Relaxed structures from a DFT study of interstitial Ag in SiC (P63mc)

They can include metastable forms and reference structures, such as a clean host or a free molecule. Learned potentials proposed many of the starting structures, and made any amorphous part.

A periodic cell (AgC48Si48, charge +1), relaxed in r2SCAN:
97
Lattice="0 0 10.0772 9.2335 5.3309 0 0 10.6619 0" pbc="T T T"
Si 3.085 5.325 0.011
Si 6.158 5.339 0.011
Si 4.61 7.994 0.011
Si 6.155 10.669 0.011
Si 9.228 10.656 0.011
Si 7.703 13.325 0.011
C 1.54 2.707 1.851
C 4.699 2.712 1.854
C 3.088 5.319 1.899
C 6.16 5.345 1.899
C 9.196 5.309 1.85
C 1.539 7.902 1.855
C 4.602 7.992 1.899
C 7.614 8.042 1.855
C 3.114 10.641 1.851
C 6.152 10.676 1.899
C 9.222 10.651 1.899
C 7.71 13.323 1.899
Si 3.216 1.856 2.426
Si 9.096 7.186 2.426
Si 1.537 9.614 2.426
Si 7.683 4.435 2.522
Si 1.538 4.454 2.522
Si 4.634 4.464 2.531
Si 3.086 7.08 2.531
Si 6.126 7.112 2.531
Si 4.626 9.767 2.522
Si 7.675 9.794 2.531
Si 6.183 12.442 2.531
Si 9.222 12.411 2.531
Ag 1.54 11.549 3.601
C 7.666 4.426 4.422
C 1.539 4.473 4.421
C 4.63 4.455 4.422
C 3.082 7.088 4.422
C 6.137 7.113 4.422
C 4.644 9.757 4.421
C 7.68 9.786 4.422
C 6.174 12.444 4.422
C 9.229 12.419 4.422
C 3.198 1.846 4.492
C 9.113 7.175 4.494
C 1.536 9.633 4.495
Si 3.094 5.329 5.05
Si 6.149 5.345 5.05
Si 4.608 7.983 5.05
Si 6.163 10.676 5.049
Si 9.218 10.66 5.05
Si 7.704 13.314 5.05
Si 4.686 2.705 5.078
Si 1.539 2.777 5.139
Si 1.539 7.916 5.079
Si 7.627 8.035 5.078
Si 3.176 10.606 5.139
Si 9.136 15.935 5.14
C 3.084 5.326 6.933
C 6.157 5.337 6.934
C 4.611 7.994 6.933
C 6.155 10.668 6.933
C 9.229 10.657 6.934
C 7.702 13.324 6.934
C 1.54 2.677 6.98
C 9.224 5.324 6.98
C 1.54 7.969 6.956
C 7.672 8.009 6.955
C 3.089 10.656 6.981
C 4.641 13.34 6.955
Si 1.54 0.888 7.575
Si 3.1 3.562 7.578
Si 1.54 6.195 7.572
Si 4.618 6.219 7.569
Si 7.678 6.233 7.578
Si 0.004 8.862 7.579
Si 3.076 8.863 7.579
Si 6.136 8.897 7.572
Si 9.214 8.893 7.579
Si 7.696 11.55 7.57
Si 4.636 11.564 7.579
Si 6.178 14.228 7.573
C 1.541 0.889 9.459
C 3.096 3.556 9.46
C 6.183 3.569 9.456
C 1.541 6.191 9.456
C 4.619 6.22 9.463
C 7.687 6.232 9.46
C 0.008 8.871 9.461
C 3.074 8.871 9.461
C 6.133 8.899 9.456
C 9.22 8.887 9.46
C 4.629 11.563 9.46
C 7.697 11.55 9.463
Si 1.54 2.676 10.054
Si 4.648 2.683 10.053
Si 9.225 5.326 10.054
Si 1.54 7.962 10.053
Si 7.666 8.013 10.053
Si 3.088 10.657 10.055

A periodic cell (AgC48Si48, charge +3), relaxed in r2SCAN:
97
Lattice="0 0 10.0772 9.2335 5.3309 0 0 10.6619 0" pbc="T T T"
Si 4.629 2.683 0.003
Si 3.083 5.347 0.002
Si 0 5.355 0.009
Si 4.627 8 0.011
Si 6.162 10.673 0.002
C 8.774 15.711 1.533
Ag 1.181 0.707 1.74
C 4.657 2.701 1.895
C 1.585 2.795 1.903
C 3.089 5.34 1.891
C 0.005 5.35 1.903
C 6.102 5.369 1.89
C 1.555 7.933 1.885
C 4.623 8.009 1.906
C 7.638 8.062 1.885
C 3.197 10.656 1.902
C 6.157 10.683 1.891
C 7.688 13.272 1.89
Si 4.601 4.463 2.545
Si 3.131 7.072 2.544
Si 7.68 9.855 2.543
Si 6.154 12.432 2.545
Si 3.204 1.863 2.617
Si 7.525 4.351 2.573
Si 1.559 4.545 2.566
Si 6.145 7.122 2.555
Si 4.702 9.759 2.564
Si 9.229 12.438 2.554
Si 9.146 7.578 2.732
Si 1.876 9.488 2.726
C 1.55 4.475 4.44
C 4.619 4.454 4.427
C 7.689 4.45 4.418
C 0.008 7.125 4.436
C 3.094 7.116 4.428
C 6.164 7.123 4.436
C 4.638 9.783 4.438
C 7.699 9.801 4.429
C 6.156 12.451 4.427
C 3.092 1.796 4.463
C 9.226 7.17 4.491
C 1.576 9.755 4.489
Si 9.228 5.34 5.024
Si 1.566 2.712 5.092
Si 4.64 2.69 5.08
Si 3.095 5.346 5.071
Si 6.147 5.347 5.057
Si 0.004 5.353 5.068
Si 1.554 7.961 5.096
Si 4.627 8.006 5.07
Si 7.659 8.044 5.098
Si 3.12 10.678 5.091
Si 6.164 10.684 5.071
Si 7.694 13.329 5.056
C 4.628 2.682 6.949
C 0.003 5.347 6.943
C 3.084 5.343 6.946
C 6.148 5.341 6.927
C 9.231 5.342 6.916
C 1.556 7.989 6.948
C 4.622 8.008 6.945
C 7.686 8.031 6.949
C 6.159 10.677 6.946
C 7.689 13.331 6.926
C 1.546 2.687 6.956
C 3.091 10.673 6.955
Si 1.548 0.904 7.535
Si 7.666 6.251 7.514
Si 0.003 8.861 7.51
Si 3.097 3.573 7.569
Si 6.165 3.57 7.568
Si 1.545 6.217 7.577
Si 4.617 6.234 7.57
Si 3.089 8.886 7.566
Si 6.148 8.907 7.579
Si 9.231 8.91 7.565
Si 4.634 11.573 7.569
Si 7.697 11.559 7.569
C 1.527 0.892 9.439
C 7.629 6.266 9.396
C 0 8.814 9.391
C 3.1 3.575 9.458
C 6.166 3.569 9.465
C 1.545 6.221 9.467
C 4.608 6.234 9.462
C 3.088 8.882 9.461
C 6.15 8.902 9.469
C 9.227 8.912 9.459
C 7.693 11.549 9.461
C 4.636 11.574 9.459
Si 9.11 5.266 9.811
Si 1.545 2.745 10.019
Si 3.138 10.645 10.022
Si 6.13 5.344 10.071
Si 1.553 7.993 10.06
Si 7.691 8.025 10.06
Si 7.684 13.311 10.071

A periodic cell (AgC48Si48, charge +2, atomic moments summing to 0.6 μB), relaxed in r2SCAN:
97
Lattice="0 0 10.0772 9.2335 5.3309 0 0 10.6619 0" pbc="T T T"
Si 6.144 5.332 0.013
Si 3.097 5.354 0.01
Si 4.63 7.994 0.017
Si 7.703 8.005 0.003
Si 6.159 10.659 0.008
Si 9.232 10.683 0.011
Si 4.635 13.333 0.005
Si 7.678 13.293 0.002
Ag 1.147 0.972 1.548
C 9.133 15.44 1.753
C 4.654 2.697 1.894
C 1.632 2.897 1.923
C 3.114 5.361 1.898
C 6.153 5.352 1.903
C 1.564 7.9 1.88
C 4.63 8.004 1.906
C 7.643 8.07 1.902
C 3.132 10.642 1.9
C 6.128 10.676 1.894
C 9.222 10.685 1.903
C 7.663 13.261 1.892
Si 4.625 4.466 2.543
Si 3.124 7.102 2.54
Si 4.64 9.762 2.547
Si 7.655 9.857 2.543
Si 6.144 12.424 2.538
Si 9.213 12.434 2.536
Si 3.191 1.856 2.61
Si 1.565 4.597 2.571
Si 6.149 7.118 2.557
Si 1.578 9.576 2.606
Si 7.591 15.018 2.556
Si 9.158 7.641 2.768
C 1.545 4.493 4.447
C 4.616 4.458 4.431
C 7.679 4.452 4.426
C 3.089 7.126 4.425
C 6.159 7.124 4.442
C 1.536 9.773 4.444
C 4.623 9.783 4.429
C 7.691 9.798 4.435
C 6.15 12.448 4.425
C 9.232 12.458 4.425
C 3.084 1.8 4.46
C 9.222 7.178 4.506
Si 9.218 5.34 5.032
Si 1.568 2.721 5.091
Si 4.635 2.688 5.071
Si 6.15 5.346 5.063
Si 3.093 5.36 5.068
Si 1.544 7.987 5.065
Si 4.619 8.012 5.064
Si 7.653 8.039 5.112
Si 3.09 10.668 5.054
Si 6.149 10.681 5.064
Si 9.23 10.692 5.068
Si 7.687 13.332 5.05
C 4.628 2.678 6.943
C 3.089 5.347 6.942
C 6.154 5.34 6.941
C 9.229 5.336 6.921
C 1.551 7.99 6.931
C 4.622 8.006 6.944
C 3.083 10.667 6.931
C 6.154 10.669 6.943
C 9.232 10.677 6.943
C 7.687 13.327 6.924
C 1.549 2.691 6.957
C 7.686 8.017 6.968
Si 1.545 0.897 7.525
Si 0.002 8.859 7.515
Si 3.105 3.577 7.56
Si 6.165 3.565 7.57
Si 1.546 6.218 7.569
Si 4.623 6.233 7.575
Si 7.683 6.232 7.553
Si 3.083 8.886 7.559
Si 6.147 8.9 7.586
Si 9.229 8.908 7.565
Si 4.624 11.564 7.56
Si 7.691 11.555 7.568
C 3.123 3.586 9.447
C 1.555 11.544 9.404
C 9.232 14.121 9.392
C 1.55 6.205 9.46
C 4.627 6.23 9.467
C 7.676 6.222 9.454
C 3.088 8.87 9.455
C 6.16 8.886 9.475
C 9.225 8.912 9.457
C 7.689 11.537 9.459
C 4.638 11.562 9.453
C 6.168 14.221 9.465
Si 9.137 15.865 9.922
Si 1.565 2.788 9.989
Si 3.138 10.635 10.035
Si 1.555 7.969 10.065

A periodic cell (AgC48Si48, charge +2, atomic moments summing to 0.6 μB), relaxed in r2SCAN:
97
Lattice="0 0 10.0772 9.2335 5.3309 0 0 10.6619 0" pbc="T T T"
Si 3.062 5.328 0.002
Si 6.149 10.67 0.003
Si 9.23 10.667 0.001
Si 4.608 13.32 0.001
Ag 8.671 5.641 0.847
C 1.541 2.651 1.895
C 0.004 5.325 1.882
C 3.077 5.325 1.877
C 6.164 5.323 1.893
C 1.539 7.995 1.883
C 4.617 7.991 1.879
C 7.701 7.982 1.895
C 3.075 10.656 1.886
C 6.157 10.655 1.878
C 4.619 13.319 1.882
C 7.703 13.322 1.894
Si 1.543 4.447 2.51
Si 4.602 4.429 2.511
Si 0.005 7.095 2.52
Si 3.085 7.092 2.506
Si 6.146 7.106 2.527
Si 4.63 9.765 2.506
Si 7.694 9.781 2.512
Si 3.085 12.432 2.521
Si 6.148 12.422 2.509
Si 1.63 9.714 2.624
C 0.066 10.616 2.645
Si 0.039 1.855 2.696
Si 7.636 15.018 2.694
C 1.542 4.449 4.399
C 4.602 4.429 4.398
C 0.001 7.106 4.414
C 3.09 7.092 4.395
C 6.158 7.1 4.418
C 4.634 9.763 4.396
C 7.697 9.782 4.399
C 3.076 12.43 4.416
C 6.145 12.425 4.399
C 1.599 9.734 4.527
C 0.003 1.831 4.557
C 7.643 15.066 4.556
Si 0.004 5.327 5.029
Si 3.078 5.326 5.026
Si 6.104 5.325 5.045
Si 1.565 7.948 5.038
Si 4.616 7.992 5.027
Si 7.67 8.033 5.046
Si 0.011 10.65 5.006
Si 3.129 10.655 5.039
Si 6.159 10.657 5.026
Si 4.618 13.321 5.03
Si 7.672 13.274 5.05
Si 1.569 2.704 5.05
C 1.565 2.711 6.911
C 0 5.323 6.921
C 3.08 5.323 6.918
C 6.105 5.32 6.905
C 1.571 7.946 6.905
C 4.613 7.995 6.917
C 7.675 8.039 6.906
C 3.135 10.652 6.906
C 6.157 10.657 6.918
C 4.62 13.323 6.921
C 7.663 13.276 6.911
C 0.014 10.651 7.01
Si 7.568 6.288 7.432
Si 0.003 3.559 7.549
Si 0 8.695 7.453
Si 3.086 8.876 7.549
Si 1.701 11.639 7.454
Si 6.148 14.206 7.549
Si 3.104 3.57 7.568
Si 1.547 6.183 7.563
Si 4.588 6.228 7.557
Si 6.131 8.899 7.558
Si 7.689 11.514 7.566
Si 4.648 11.556 7.565
Si 0.079 10.613 8.902
C 7.579 6.285 9.275
C 0.007 8.816 9.34
C 1.6 11.573 9.342
C 6.149 3.551 9.44
C 4.585 6.224 9.447
C 3.076 8.884 9.44
C 6.134 8.905 9.449
C 9.232 8.888 9.441
C 3.075 3.553 9.459
C 1.534 6.215 9.453
C 4.615 11.55 9.455
C 7.69 11.549 9.457
Si 6.099 5.318 10.038
Si 7.676 8.047 10.041
Si 1.528 2.667 10.067
Si 1.552 7.994 10.064
Si 4.609 7.996 10.075
Si 3.081 10.647 10.067
Si 7.681 13.33 10.066

A periodic cell (AgC48Si48, charge +1), relaxed in r2SCAN:
97
Lattice="0 0 10.0772 9.2335 5.3309 0 0 10.6619 0" pbc="T T T"
Si 3.063 5.326 0.005
Si 4.609 7.997 0.002
Si 6.151 10.669 0.005
Si 9.231 10.663 0.006
Si 4.61 13.322 0.005
Ag 8.698 5.611 0.867
C 1.539 2.66 1.891
C 4.611 2.662 1.888
C 3.068 5.329 1.881
C 6.14 5.322 1.9
C 1.536 7.996 1.88
C 4.613 7.992 1.884
C 7.69 8.004 1.898
C 3.072 10.656 1.881
C 6.15 10.66 1.882
C 9.23 10.66 1.888
C 7.693 13.32 1.891
Si 4.592 4.435 2.519
Si 1.538 4.451 2.512
Si 0 7.103 2.523
Si 3.079 7.095 2.509
Si 6.144 7.108 2.531
Si 4.624 9.768 2.509
Si 7.683 9.787 2.518
Si 3.076 12.431 2.523
Si 6.142 12.425 2.513
Si 1.622 9.719 2.625
Si 0.022 1.874 2.675
C 0.051 10.627 2.701
Si 7.612 15.023 2.681
C 4.595 4.428 4.407
C 1.541 4.458 4.402
C 0.001 7.112 4.419
C 3.097 7.085 4.399
C 6.163 7.098 4.424
C 4.642 9.76 4.398
C 7.692 9.791 4.407
C 3.071 12.428 4.419
C 6.139 12.421 4.402
C 0.002 1.879 4.536
C 1.648 9.705 4.513
C 7.602 15.043 4.54
Si 0.015 10.649 4.678
Si 0.002 5.332 5.033
Si 3.078 5.325 5.031
Si 1.577 7.951 5.046
Si 4.621 7.989 5.029
Si 3.132 10.645 5.045
Si 6.157 10.657 5.031
Si 4.613 13.318 5.033
Si 1.561 2.709 5.053
Si 6.106 5.319 5.055
Si 7.677 8.038 5.055
Si 7.664 13.279 5.055
C 1.567 2.711 6.912
C 0.003 5.322 6.925
C 3.082 5.324 6.923
C 6.113 5.323 6.916
C 1.572 7.942 6.908
C 4.616 7.993 6.921
C 7.676 8.03 6.916
C 3.139 10.653 6.907
C 6.16 10.655 6.923
C 4.622 13.322 6.925
C 7.666 13.274 6.914
C 0.02 10.646 7.046
Si 7.607 6.266 7.437
Si 0.004 8.726 7.436
Si 1.679 11.622 7.435
Si 3.086 8.876 7.548
Si 0.003 3.555 7.551
Si 3.102 3.566 7.569
Si 1.547 6.187 7.568
Si 4.595 6.225 7.563
Si 6.137 8.894 7.563
Si 7.694 11.517 7.57
Si 4.647 11.553 7.568
Si 6.152 14.207 7.551
Si 0.105 10.603 8.93
C 7.582 6.282 9.304
C 0.013 8.798 9.332
C 1.622 11.58 9.33
C 6.152 3.551 9.444
C 3.076 8.883 9.441
C 9.232 8.885 9.444
C 3.079 3.554 9.46
C 1.537 6.209 9.457
C 4.585 6.225 9.452
C 6.134 8.905 9.452
C 7.693 11.544 9.46
C 4.623 11.552 9.458
Si 1.532 2.662 10.065
Si 6.104 5.321 10.051
Si 1.547 7.991 10.064
Si 7.674 8.039 10.052
Si 3.084 10.652 10.064
Si 7.689 13.328 10.065

A periodic cell (AgC92Si92, charge +1), relaxed in r2SCAN:
185
Lattice="1.5389 7.9964 10.0772 10.7724 7.9964 0 -9.2335 10.6619 0" pbc="T T T"
Si -1.534 8 -0.001
Si -6.161 10.66 0.001
Si 3.089 10.666 0
Ag -0.558 16.316 0.799
C 1.546 2.666 1.883
C 0 5.331 1.882
C 3.076 5.332 1.881
C -4.613 7.998 1.881
C -1.535 7.999 1.886
C 1.54 8 1.883
C 4.621 7.998 1.881
C 7.697 7.995 1.894
C -6.155 10.657 1.885
C -3.076 10.663 1.88
C 0.004 10.673 1.879
C 3.082 10.666 1.881
C 6.15 10.667 1.877
C 9.234 10.656 1.887
C -4.608 13.329 1.876
C -1.527 13.341 1.889
C 1.536 13.344 1.879
C 4.611 13.334 1.878
C 7.695 13.325 1.884
C -3.075 15.994 1.891
C 3.067 15.993 1.88
C 1.538 18.643 1.886
Si -1.537 4.442 2.505
Si 1.538 4.443 2.502
Si -3.076 7.11 2.504
Si 0.003 7.109 2.504
Si 3.082 7.113 2.502
Si 6.152 7.11 2.53
Si -4.612 9.773 2.512
Si -1.533 9.783 2.503
Si 1.54 9.784 2.502
Si 4.616 9.774 2.511
Si 7.681 9.776 2.508
Si 10.781 9.767 2.503
Si -6.144 12.433 2.502
Si -3.069 12.436 2.51
Si 0.006 12.448 2.523
Si 3.074 12.441 2.51
Si 6.147 12.441 2.502
Si -4.616 15.105 2.506
Si 4.619 15.111 2.51
Si 3.079 17.765 2.526
Si 1.596 15.076 2.64
C 0.047 15.97 2.6
Si -1.568 15.056 2.694
Si 0.029 17.825 2.694
C 1.545 4.442 4.407
C 0.007 7.106 4.411
C 3.087 7.111 4.394
C -4.611 9.771 4.406
C -1.532 9.788 4.391
C 1.541 9.789 4.39
C 4.617 9.77 4.406
C 7.677 9.775 4.397
C -6.137 12.43 4.389
C -3.072 12.432 4.407
C 3.081 12.432 4.406
C 6.143 12.436 4.39
C 9.238 12.438 4.412
C 0.005 12.452 4.423
C -4.61 15.097 4.394
C 4.629 15.108 4.407
C 7.7 15.106 4.395
C -3.071 17.763 4.428
C 3.077 17.766 4.425
C 1.55 20.437 4.398
C -1.601 15.063 4.546
C 1.62 15.062 4.522
C 0.004 17.852 4.547
Si 0.009 5.327 4.996
Si -1.54 8.019 4.987
Si 1.551 8.021 4.985
Si 4.624 7.998 5.032
Si 9.221 10.643 4.988
Si -3.076 10.662 5.025
Si 0.005 10.673 5.026
Si 3.083 10.664 5.026
Si 6.147 10.666 5.024
Si -4.606 13.323 5.023
Si 4.611 13.331 5.024
Si 7.674 13.323 4.987
Si -6.131 15.99 4.987
Si 0.013 15.989 4.998
Si 6.162 15.993 5.024
Si 4.624 18.652 5.03
Si 3.104 21.308 4.987
Si -1.547 13.303 5.087
Si 1.558 13.31 5.08
Si -3.097 15.989 5.082
Si 3.107 15.989 5.08
Si -1.553 18.68 5.081
Si 1.558 18.679 5.084
C 1.555 8.047 6.861
C -3.071 10.669 6.916
C 0.004 10.663 6.918
C 3.081 10.671 6.919
C 6.15 10.663 6.916
C -4.605 13.329 6.914
C 4.608 13.329 6.915
C 7.658 13.313 6.862
C -6.1 15.982 6.862
C 0.01 15.992 6.926
C 6.162 15.993 6.916
C 9.231 16.031 6.863
C -4.616 18.662 6.925
C 4.636 18.653 6.921
C -0.033 21.285 6.864
C 3.126 21.287 6.862
C -1.534 13.311 6.96
C 1.541 13.314 6.956
C 10.792 13.317 6.974
C -3.076 15.996 6.955
C 3.097 16.001 6.956
C -1.557 18.66 6.955
C 1.559 18.667 6.958
Si 1.714 6.319 7.42
Si 9.113 14.285 7.41
Si 1.546 22.01 7.421
Si 0.004 8.896 7.529
Si 3.095 8.91 7.55
Si 7.686 11.544 7.528
Si 6.132 14.22 7.54
Si 7.684 16.9 7.539
Si 6.165 19.551 7.55
Si 4.636 22.209 7.532
Si -1.532 11.545 7.567
Si 1.54 11.548 7.566
Si 4.615 11.558 7.551
Si -3.07 14.214 7.566
Si 0.005 14.22 7.564
Si 3.076 14.218 7.565
Si -4.589 16.889 7.565
Si -1.526 16.874 7.562
Si 1.543 16.878 7.564
Si 4.629 16.883 7.566
Si -0.009 19.522 7.563
Si 3.107 19.524 7.565
Si -3.084 19.551 7.569
Si 1.644 23.929 8.879
C 9.112 14.286 9.246
C 1.557 22.123 9.285
C 3.164 24.91 9.284
C 3.069 8.884 9.447
C 4.615 11.551 9.445
C 6.129 14.22 9.438
C 7.682 16.904 9.437
C 10.771 16.879 9.428
C 6.158 19.557 9.442
C -1.538 22.214 9.426
C 4.621 22.218 9.428
C -1.535 11.545 9.456
C 1.539 11.545 9.457
C -3.075 14.216 9.456
C 0 14.219 9.457
C 3.071 14.22 9.456
C -4.615 16.881 9.455
C -1.533 16.883 9.455
C 1.541 16.889 9.456
C 4.623 16.887 9.455
C -3.085 19.548 9.456
C -0.002 19.558 9.455
C 3.095 19.553 9.454
Si 7.646 13.321 10.039
Si 9.217 16.038 10.042
Si 1.528 7.991 10.059
Si 0.002 10.662 10.076
Si 3.078 10.661 10.074
Si -1.535 13.327 10.073
Si 1.535 13.328 10.071
Si 4.6 13.327 10.071
Si -3.071 15.995 10.075
Si 3.078 16 10.073
Si 6.154 15.998 10.073
Si -1.541 18.659 10.074
Si 1.545 18.667 10.072
Si 7.689 18.673 10.072
Si -3.081 21.322 10.069
Si 0 21.338 10.063
Si 3.094 21.331 10.061
Si 6.159 21.328 10.07
Si 4.621 23.982 10.062

A periodic cell (AgC92Si92, charge +2, atomic moments summing to 0.6 μB), relaxed in r2SCAN:
185
Lattice="1.5389 7.9964 10.0772 10.7724 7.9964 0 -9.2335 10.6619 0" pbc="T T T"
Si -1.541 2.67 0.005
Si 1.536 2.667 0.004
Si -3.08 5.33 0.008
Si -0.006 5.33 0.006
Si 3.057 5.329 0.002
Si -4.617 7.997 0.009
Si -1.539 7.998 0.011
Si 1.536 8 0.008
Si 4.609 8.001 0.002
Si -6.164 10.66 0.01
Si -3.086 10.663 0.008
Si 0.001 10.67 0.008
Si 3.083 10.665 0.007
Si 6.145 10.677 0.001
Si -4.627 13.324 0
Si 4.617 13.33 0.002
Ag -0.574 16.316 0.835
C 1.545 2.664 1.891
C 0 5.328 1.895
C 3.078 5.33 1.889
C -4.617 7.998 1.891
C -1.537 7.999 1.897
C 1.539 7.998 1.895
C 4.621 7.995 1.888
C 7.7 7.984 1.894
C -6.158 10.657 1.894
C -3.08 10.663 1.89
C 0.002 10.671 1.89
C 3.08 10.662 1.889
C 6.148 10.66 1.884
C 9.233 10.655 1.894
C -4.61 13.327 1.885
C -1.529 13.334 1.898
C 1.535 13.336 1.889
C 4.609 13.33 1.888
C 7.692 13.324 1.895
C -3.064 15.993 1.892
C 3.069 15.993 1.89
C 1.54 18.645 1.895
Si -1.539 4.442 2.514
Si 1.539 4.442 2.513
Si -3.079 7.109 2.513
Si 0.001 7.106 2.514
Si 3.08 7.11 2.513
Si 6.149 7.11 2.54
Si -4.616 9.772 2.523
Si -1.537 9.781 2.513
Si 1.538 9.78 2.513
Si 4.613 9.772 2.521
Si 7.682 9.779 2.515
Si 10.781 9.775 2.515
Si -6.147 12.433 2.514
Si -3.078 12.43 2.522
Si 0.005 12.439 2.535
Si 3.078 12.432 2.52
Si 6.146 12.437 2.511
Si -4.62 15.1 2.514
Si 4.624 15.105 2.52
Si 3.084 17.766 2.536
Si 1.628 15.054 2.641
C 0.066 15.957 2.623
Si -1.59 15.028 2.705
Si 0.039 17.852 2.702
C 1.542 4.441 4.419
C 0.002 7.106 4.422
C 3.082 7.11 4.405
C -4.615 9.771 4.415
C -1.538 9.787 4.4
C 1.536 9.787 4.402
C 4.612 9.769 4.415
C 7.676 9.77 4.405
C -6.14 12.431 4.402
C -3.074 12.435 4.417
C 0 12.449 4.431
C 3.074 12.434 4.415
C 6.138 12.434 4.399
C 9.233 12.436 4.421
C -4.609 15.099 4.404
C 4.62 15.107 4.416
C 7.694 15.105 4.403
C -3.076 17.764 4.434
C 3.075 17.767 4.433
C 1.545 20.433 4.409
C 1.59 15.076 4.53
C -1.583 15.077 4.558
C 0 17.825 4.556
Si 0.004 5.327 5.002
Si -1.546 8.018 4.996
Si 1.547 8.018 4.998
Si 4.615 7.999 5.043
Si 9.219 10.643 5
Si -3.08 10.661 5.035
Si -0.001 10.667 5.037
Si 3.077 10.662 5.037
Si 6.142 10.664 5.032
Si -4.609 13.323 5.035
Si 4.607 13.329 5.034
Si 7.669 13.322 4.995
Si -6.136 15.991 5
Si 6.157 15.993 5.033
Si 4.624 18.654 5.042
Si 3.099 21.308 5.002
Si -1.547 13.297 5.096
Si 1.547 13.303 5.085
Si -3.103 15.996 5.09
Si 0.007 15.989 5.081
Si 3.105 15.997 5.085
Si -1.563 18.678 5.088
Si 1.562 18.677 5.092
C 1.55 8.045 6.878
C -3.077 10.67 6.925
C 0 10.665 6.927
C 3.077 10.671 6.928
C 6.146 10.661 6.922
C -4.61 13.329 6.924
C 4.604 13.329 6.923
C 7.652 13.312 6.871
C -6.109 15.983 6.88
C 6.155 15.993 6.924
C 9.226 16.033 6.872
C -4.62 18.661 6.934
C 4.629 18.652 6.931
C -0.036 21.287 6.879
C 3.116 21.289 6.881
C -1.539 13.315 6.966
C 1.535 13.318 6.96
C 10.785 13.318 6.985
C -3.079 15.995 6.963
C 0.004 15.992 6.965
C 3.088 15.998 6.961
C -1.558 18.658 6.961
C 1.551 18.664 6.965
Si 9.103 14.289 7.413
Si -7.532 16.978 7.436
Si 1.538 22.02 7.437
Si -0.002 8.899 7.537
Si 7.678 11.543 7.535
Si 6.126 14.22 7.546
Si 7.677 16.902 7.546
Si 4.632 22.208 7.543
Si 3.091 8.91 7.559
Si -1.539 11.545 7.576
Si 1.537 11.548 7.574
Si 4.611 11.557 7.558
Si -3.076 14.213 7.577
Si 0 14.213 7.585
Si 3.071 14.216 7.574
Si -4.596 16.89 7.575
Si -1.537 16.877 7.583
Si 1.544 16.879 7.585
Si 4.624 16.882 7.574
Si -0.013 19.523 7.573
Si 3.101 19.525 7.574
Si -3.089 19.551 7.576
Si 6.159 19.55 7.56
Si 1.618 23.942 8.884
C 9.111 14.285 9.254
C 1.546 22.144 9.322
C 3.138 24.905 9.321
C 6.125 14.22 9.445
C 7.676 16.904 9.444
C 10.768 16.882 9.436
C -1.544 22.213 9.433
C 4.616 22.217 9.438
C 3.066 8.884 9.457
C -1.54 11.546 9.465
C 1.536 11.546 9.465
C 4.612 11.551 9.453
C -3.08 14.216 9.465
C -0.004 14.216 9.473
C 3.067 14.218 9.464
C -4.624 16.88 9.465
C -1.541 16.884 9.47
C 1.538 16.889 9.472
C 4.617 16.886 9.464
C -3.09 19.548 9.463
C -0.006 19.557 9.464
C 3.085 19.555 9.463
C 6.152 19.557 9.452
Si 7.637 13.319 10.036
Si 9.211 16.044 10.037
Si 1.525 8 10.066
Si -0.012 21.333 10.07
Si 3.092 21.331 10.07
Si 4.617 23.977 10.071
